Relaxed structures: P42/mnm MgF2(110) on I4/mmm Sr4As2O(110)

3 cells of MgF2(110) on 1 of Sr4As2O(110), with [1-1-1] along [1-10]; the film is strained by −0.4% and −5.0% in the plane and +1.2% along its normal. The learned potential PET-MAD placed the film on the substrate, for up to three pairs of terminations. DFT then relaxed up to 6 Å on each side of the interface, with the rest of the substrate held and the rest of the film rigid, and the same atoms of each slab alone.

The interface (14 As, 72 F, 36 Mg, 7 O and 28 Sr atoms), relaxed in r2SCAN+rVV10:
157
Lattice="6.8432 0 0 -3.4216 8.151 0 0 0 57.6" pbc="T T F"
Sr 1.323 8.143 6.787
O 3.248 8.126 8.14
As 3.572 2.305 8.389
Sr 0.092 2.763 8.428
Sr 3.522 5.395 8.426
As 0.147 5.838 8.395
Sr -1.573 8.15 9.64
Sr 1.838 8.149 10.076
As 0.056 2.225 11.649
O -0.02 8.146 11.6
Sr 3.396 2.799 11.653
Sr -0.024 5.353 11.654
As 3.479 5.924 11.653
Sr 1.711 0 13.309
Sr 5.132 0 13.309
O 0 0 15.02
As 3.422 2.215 15.02
Sr 0 2.824 15.02
Sr 3.422 5.327 15.02
As 0 5.936 15.02
Sr 1.711 0 16.731
Sr 5.132 0 16.731
O 3.422 0 18.442
As 0 2.215 18.442
Sr 3.422 2.824 18.442
Sr 0 5.327 18.442
As 3.422 5.936 18.442
Sr 1.711 0 20.152
Sr 5.132 0 20.152
O 0 0 21.863
As 3.422 2.215 21.863
Sr 0 2.824 21.863
Sr 3.422 5.327 21.863
As 0 5.936 21.863
Sr 1.711 0 23.574
Sr 5.132 0 23.574
Sr -0.058 5.338 25.027
As 0.027 2.215 25.174
As 3.485 5.931 25.221
Sr 3.382 2.892 25.281
O -0.009 7.836 25.321
Sr 1.898 8.07 26.797
Sr -1.518 7.969 27.331
As 3.474 2.343 28.331
Sr 0.203 2.743 28.326
O -0.075 0.275 28.618
Sr 3.592 5.239 29.209
As 0.128 5.81 29.267
Sr 4.911 0.318 30.05
F 4.11 4.651 31.599
F 5.453 1.891 31.74
F 3.053 7.375 31.707
Mg 0.048 5.84 31.905
F 0.691 7.867 32.544
F 1.778 5.137 32.709
F 2.967 2.349 32.796
F -0.406 4.089 32.779
F -1.488 6.75 32.827
Mg 4.694 3.257 32.853
Mg 3.55 5.958 32.934
Mg 2.445 0.445 33.138
Mg 5.876 0.518 33.065
F 0.77 1.38 33.055
Mg 1.298 3.295 33.13
F 4.059 4.55 34.243
F 5.202 1.881 34.301
F 3.004 7.284 34.316
F 2.501 0.536 35.027
F 1.347 3.238 35.024
F 0.201 5.968 35.024
F 4.73 0.024 36.33
F 0.177 1.019 36.253
Mg 5.297 1.878 36.307
F 3.584 2.736 36.328
F -0.959 3.729 36.269
Mg 0.734 4.624 36.295
Mg 4.173 4.593 36.272
F 2.461 5.432 36.337
F -2.111 6.461 36.281
Mg -0.382 7.276 36.304
Mg 3.008 7.295 36.317
Mg 1.885 1.875 36.363
F 2.446 0.51 37.631
F 1.306 3.227 37.631
F 0.165 5.944 37.631
F 5.302 1.871 38.298
F 4.161 4.588 38.298
F 3.021 7.305 38.298
Mg 2.449 0.512 39.605
Mg 5.871 0.512 39.605
F 0.732 1.367 39.608
F 3.026 2.374 39.602
Mg 1.308 3.229 39.605
Mg 4.73 3.229 39.605
F -0.408 4.084 39.608
F 1.885 5.091 39.602
Mg 0.168 5.946 39.605
Mg 3.59 5.946 39.605
F -1.549 6.801 39.608
F 0.745 7.808 39.602
F 5.298 1.869 40.912
F 4.157 4.586 40.912
F 3.017 7.303 40.912
F 2.451 0.513 41.58
F 1.31 3.23 41.58
F 0.169 5.947 41.58
F 4.724 0.008 42.889
F 0.174 1.016 42.883
Mg 1.879 1.871 42.886
Mg 5.3 1.871 42.886
F 3.583 2.725 42.889
F -0.966 3.733 42.883
Mg 0.739 4.588 42.886
Mg 4.16 4.588 42.886
F 2.443 5.442 42.889
F -2.107 6.45 42.883
Mg -0.402 7.305 42.886
Mg 3.019 7.305 42.886
F 2.446 0.51 44.193
F 1.306 3.227 44.193
F 0.165 5.944 44.193
F 5.302 1.871 44.861
F 4.161 4.588 44.861
F 3.021 7.305 44.861
Mg 5.87 0.512 46.128
Mg 4.729 3.229 46.128
Mg 3.589 5.946 46.128
Mg 2.448 0.512 46.23
F 0.728 1.363 46.191
F 3.028 2.377 46.185
Mg 1.307 3.229 46.23
F -0.413 4.08 46.191
F 1.887 5.093 46.185
Mg 0.167 5.946 46.23
F -1.553 6.798 46.191
F 0.747 7.811 46.185
F 5.297 1.868 47.447
F 4.156 4.585 47.447
F 3.016 7.302 47.447
F 2.451 0.514 48.215
F 1.31 3.231 48.215
F 0.17 5.948 48.215
Mg 5.299 1.869 49.347
Mg 4.158 4.586 49.347
Mg 3.018 7.303 49.347
F 4.767 0.024 49.592
F 0.131 0.998 49.586
Mg 1.877 1.873 49.648
F 3.627 2.741 49.592
F -1.01 3.715 49.586
Mg 0.737 4.59 49.648
F 2.486 5.458 49.592
F -2.151 6.432 49.586
Mg -0.404 7.307 49.648
F 2.444 0.513 50.826
F 1.303 3.23 50.826
F 0.163 5.947 50.826

The strained slab of P42/mnm MgF2(110) alone (72 F and 36 Mg atoms), relaxed in r2SCAN+rVV10:
108
Lattice="6.8432 0 0 -3.4216 8.151 0 0 0 33.6" pbc="T T F"
F 5.41 1.914 7.225
F 4.269 4.63 7.224
F 3.128 7.347 7.224
F 2.936 2.325 8.283
F 1.795 5.042 8.283
F 0.655 7.76 8.284
Mg 5.838 0.493 8.382
Mg 4.698 3.21 8.382
Mg 3.557 5.927 8.381
F 0.735 1.353 8.65
F -1.546 6.787 8.649
Mg 2.427 0.488 8.678
Mg 1.286 3.205 8.678
F -0.405 4.07 8.65
Mg 0.146 5.923 8.678
F 5.16 1.802 9.819
F 4.019 4.519 9.818
F 2.879 7.236 9.819
F 2.527 0.527 10.586
F 1.387 3.244 10.586
F 0.247 5.961 10.586
F 0.187 1.002 11.788
Mg 5.298 1.848 11.802
F -0.954 3.72 11.788
Mg 4.157 4.565 11.802
F -2.094 6.436 11.788
Mg 3.016 7.282 11.802
Mg 1.892 1.857 11.901
F 3.592 2.708 11.913
Mg 0.752 4.574 11.901
F 2.451 5.425 11.913
Mg -0.389 7.291 11.901
F 1.311 8.142 11.912
F 2.444 0.491 13.176
F 1.304 3.208 13.176
F 0.163 5.925 13.176
F 5.3 1.852 13.843
F 4.159 4.569 13.843
F 3.019 7.286 13.843
Mg 2.447 0.493 15.15
Mg 5.869 0.493 15.15
F 3.023 2.355 15.147
Mg 1.306 3.21 15.15
Mg 4.728 3.21 15.15
F 1.883 5.072 15.147
Mg 0.166 5.927 15.15
Mg 3.588 5.927 15.15
F 0.742 7.789 15.147
F 0.73 1.348 15.153
F -0.41 4.065 15.153
F -1.551 6.782 15.153
F 5.295 1.849 16.457
F 4.155 4.567 16.457
F 3.014 7.284 16.457
F 2.448 0.493 17.124
F 1.308 3.21 17.124
F 0.167 5.927 17.124
F 0.172 0.996 18.428
Mg 1.877 1.851 18.431
Mg 5.298 1.851 18.431
F 3.581 2.706 18.434
F -0.968 3.713 18.428
Mg 0.736 4.568 18.431
Mg 4.158 4.569 18.431
F 2.441 5.423 18.434
F -2.109 6.43 18.428
Mg -0.404 7.285 18.431
Mg 3.017 7.285 18.431
F 1.3 8.14 18.434
F 2.444 0.491 19.738
F 1.304 3.208 19.738
F 0.163 5.925 19.738
F 5.3 1.852 20.405
F 4.159 4.569 20.405
F 3.019 7.286 20.405
Mg 5.868 0.492 21.673
F 0.726 1.344 21.736
F 3.026 2.357 21.73
Mg 4.727 3.209 21.673
F -0.415 4.061 21.736
F 1.885 5.074 21.73
Mg 3.587 5.926 21.673
F -1.555 6.778 21.736
F 0.745 7.791 21.73
Mg 2.446 0.492 21.775
Mg 1.305 3.209 21.775
Mg 0.165 5.926 21.775
F 5.295 1.849 22.991
F 4.154 4.566 22.991
F 3.014 7.283 22.991
F 2.449 0.495 23.76
F 1.308 3.212 23.76
F 0.168 5.929 23.76
Mg 5.297 1.85 24.892
Mg 4.156 4.567 24.892
Mg 3.016 7.284 24.892
F 4.765 0.004 25.137
F 0.128 0.979 25.131
F 3.624 2.721 25.137
F -1.012 3.696 25.131
F 2.484 5.439 25.137
F -2.153 6.413 25.131
Mg 1.875 1.853 25.193
Mg 0.734 4.571 25.193
Mg -0.406 7.287 25.193
F 2.441 0.493 26.371
F 1.301 3.211 26.371
F 0.16 5.928 26.371
